Relaxed structures: Fm-3m TiN(100) on Pmmn Cu3Al(001)

7 cells of TiN(100) on 3 of Cu3Al(001), with [013] along [110]; the film is strained by +3.4% and −1.6% in the plane and −0.1% along its normal. The learned potential PET-MAD placed the film on the substrate, for up to three pairs of terminations. DFT then relaxed up to 6 Å on each side of the interface, with the rest of the substrate held and the rest of the film rigid, and the same atoms of each slab alone.

The strained slab of Fm-3m TiN(100) alone (42 N and 42 Ti atoms), relaxed in r2SCAN+rVV10:
84
Lattice="4.1751 5.0961 0 -8.3503 5.0961 0 0 0 24" pbc="T T F"
N -0.297 1.086 6.704
N 0.3 3.998 6.704
N -2.683 4.726 6.704
N -5.665 5.455 6.704
N 0.896 6.911 6.704
N -2.086 7.639 6.704
N -5.068 8.366 6.703
Ti 1.492 2.178 6.868
Ti -1.49 2.906 6.868
Ti -4.472 3.634 6.868
Ti 2.089 5.09 6.868
Ti -0.893 5.818 6.868
Ti -3.876 6.547 6.868
Ti -3.279 9.459 6.868
N 1.493 2.179 8.835
N -1.49 2.906 8.836
N -4.472 3.634 8.836
N 2.089 5.09 8.836
N -0.893 5.818 8.836
N -3.875 6.546 8.836
N -3.279 9.458 8.836
Ti -0.297 1.087 8.871
Ti 0.299 3.999 8.871
Ti -2.683 4.726 8.872
Ti -5.665 5.455 8.871
Ti 0.896 6.911 8.872
Ti -2.086 7.638 8.872
Ti -5.068 8.367 8.871
Ti 1.493 2.178 10.925
Ti -1.49 2.906 10.925
Ti -4.471 3.634 10.925
Ti 2.09 5.09 10.925
Ti -0.893 5.819 10.925
Ti -3.875 6.546 10.925
Ti -3.279 9.459 10.925
N -0.297 1.086 10.974
N 0.3 3.998 10.974
N -2.682 4.726 10.974
N -5.664 5.454 10.974
N 0.897 6.91 10.974
N -2.086 7.639 10.974
N -5.068 8.366 10.974
N 1.494 2.177 13.041
N -1.488 2.905 13.041
N -4.471 3.633 13.041
N 2.09 5.089 13.041
N -0.892 5.817 13.041
N -3.874 6.545 13.041
N -3.278 9.457 13.041
Ti -0.298 1.088 13.068
Ti 0.299 4 13.068
Ti -2.683 4.728 13.068
Ti -5.666 5.456 13.068
Ti 0.895 6.912 13.068
Ti -2.087 7.64 13.068
Ti -5.069 8.368 13.068
Ti 1.492 2.177 15.144
Ti -1.49 2.905 15.144
Ti -4.472 3.633 15.144
Ti 2.089 5.089 15.144
Ti -0.894 5.817 15.144
Ti -3.876 6.545 15.144
Ti -3.279 9.457 15.144
N -0.296 1.085 15.164
N 0.301 3.997 15.164
N -2.681 4.725 15.164
N -5.663 5.453 15.164
N 0.897 6.909 15.164
N -2.085 7.637 15.164
N -5.067 8.365 15.164
Ti -0.296 1.085 17.137
Ti 0.301 3.997 17.137
Ti -2.681 4.725 17.137
Ti -5.663 5.453 17.137
Ti 0.897 6.909 17.137
Ti -2.085 7.637 17.137
Ti -5.067 8.365 17.137
N 1.495 2.178 17.31
N -1.488 2.906 17.31
N -4.47 3.634 17.31
N 2.091 5.09 17.31
N -0.891 5.818 17.31
N -3.873 6.546 17.31
N -3.277 9.458 17.31

The interface (18 Al, 54 Cu, 42 N and 42 Ti atoms), relaxed in r2SCAN+rVV10:
156
Lattice="4.1751 5.0961 0 -8.3503 5.0961 0 0 0 38.4" pbc="T T F"
Cu -2.086 2.546 7.013
Al -6.263 5.094 6.968
Al -2.088 5.094 6.968
Al 2.087 5.094 6.968
Cu -6.261 7.641 7.013
Cu -2.086 7.641 7.013
Cu 0 1.275 7.614
Cu -4.174 3.814 7.614
Cu 0.001 3.814 7.614
Cu -4.175 6.371 7.614
Cu 0 6.371 7.614
Cu -4.174 8.91 7.614
Cu -2.087 3.821 9.16
Cu 2.088 3.821 9.16
Cu -6.264 6.369 9.16
Cu -2.089 6.369 9.16
Cu 2.086 6.369 9.16
Cu -2.087 8.917 9.16
Cu -4.175 5.095 9.845
Cu 0 5.095 9.845
Cu 4.175 5.095 9.845
Al -4.176 2.548 9.868
Al -0.001 2.548 9.868
Al -4.176 7.644 9.868
Cu -2.087 2.546 11.35
Al -6.263 5.096 11.353
Al -2.088 5.096 11.353
Al 2.087 5.096 11.353
Cu -6.263 7.643 11.35
Cu -2.087 7.643 11.35
Cu 0 1.27 12.085
Cu -4.175 3.826 12.085
Cu 0 3.826 12.085
Cu -4.175 6.366 12.085
Cu 0 6.366 12.085
Cu -4.175 8.922 12.085
Cu -2.088 1.278 13.535
Cu -2.088 3.818 13.535
Cu 2.088 3.818 13.535
Cu -6.263 6.374 13.535
Cu -2.088 6.374 13.535
Cu -2.088 8.914 13.535
Cu -0.003 0.035 14.266
Al 0.011 2.587 14.321
Cu -4.178 5.061 14.284
Cu 0.005 5.104 14.277
Al -4.174 7.618 14.26
Al -0.008 7.639 14.309
Cu -2.094 2.534 15.778
Al -6.265 5.105 15.796
Al -2.07 5.087 15.762
Al 2.071 5.063 15.768
Cu -6.246 7.613 15.837
Cu -2.092 7.668 15.815
Cu -4.184 8.939 16.324
Cu -4.158 6.278 16.433
Cu -0.002 1.338 16.491
Cu -0.002 6.365 16.53
Cu -4.164 3.795 16.577
Cu -0.018 3.848 16.596
Cu -2.086 3.814 17.974
Cu 1.925 6.211 17.981
Cu -1.921 6.491 18.011
Cu 1.924 3.649 18.105
Cu -6.117 3.965 18.122
Al -4.1 7.691 18.316
Cu 4.098 5.022 18.407
Cu -3.923 5.265 18.777
Al -0.366 2.328 18.87
Al -4.033 2.631 18.893
Cu -0.099 4.992 18.939
Cu -6.289 6.368 18.87
N -0.8 2.047 20.876
N -3.865 2.719 20.872
Ti -2.077 3.899 20.864
N -0.247 4.937 20.928
N -3.292 5.627 20.913
Ti 1.621 5.962 20.902
Ti -1.568 6.778 20.926
Ti 1.041 3.105 21.009
N 2.743 4.201 20.99
Ti -5.128 4.57 20.989
Ti -7.976 5.218 20.985
N -6.231 6.364 20.984
Ti -4.466 7.456 21.014
N -2.677 8.551 21.003
Ti -0.867 2.049 22.991
Ti -3.838 2.716 22.977
N 0.933 3.114 23.032
N -2.055 3.831 22.962
N -5.041 4.547 23.021
Ti -0.265 4.939 22.988
N -8.015 5.293 23.025
Ti -3.23 5.621 23.037
N 1.537 6.024 22.974
N -1.458 6.734 22.992
N -4.441 7.461 23.048
Ti 2.718 4.22 23.072
Ti -6.229 6.381 23.073
Ti -2.656 8.531 23.076
N -0.862 2.013 25.131
N -3.838 2.738 25.124
Ti 0.924 3.096 25.118
Ti -2.054 3.827 25.107
Ti -5.026 4.554 25.119
N -0.264 4.925 25.126
Ti -8.019 5.288 25.125
N -3.242 5.647 25.144
Ti 1.527 6.024 25.107
Ti -1.453 6.747 25.111
Ti -4.435 7.465 25.128
N 2.718 4.194 25.163
N -6.228 6.375 25.16
N -2.647 8.562 25.166
Ti -0.86 2.011 27.248
Ti -3.842 2.739 27.248
N 0.932 3.101 27.221
N -2.05 3.829 27.221
Ti 2.719 4.196 27.248
N -5.033 4.557 27.221
Ti -0.263 4.923 27.248
N -8.015 5.285 27.221
Ti -3.245 5.652 27.248
N 1.528 6.013 27.221
Ti -6.228 6.38 27.248
N -1.454 6.741 27.221
N -4.436 7.469 27.221
Ti -2.649 8.564 27.248
N -0.858 2.008 29.344
N -3.84 2.736 29.344
Ti 0.93 3.101 29.324
Ti -2.052 3.829 29.324
N 2.721 4.192 29.344
Ti -5.035 4.557 29.324
N -0.261 4.92 29.344
Ti -8.017 5.285 29.324
N -3.243 5.648 29.344
Ti 1.526 6.013 29.324
N -6.226 6.376 29.344
Ti -1.456 6.741 29.324
Ti -4.438 7.469 29.324
N -2.647 8.56 29.344
Ti -0.858 2.008 31.317
Ti -3.84 2.736 31.317
Ti 2.721 4.192 31.317
Ti -0.261 4.92 31.317
Ti -3.243 5.648 31.317
Ti -6.226 6.376 31.317
Ti -2.647 8.56 31.317
N 0.932 3.101 31.49
N -2.05 3.829 31.49
N -5.032 4.557 31.49
N -8.014 5.285 31.49
N 1.529 6.013 31.49
N -1.453 6.741 31.49
N -4.436 7.469 31.49
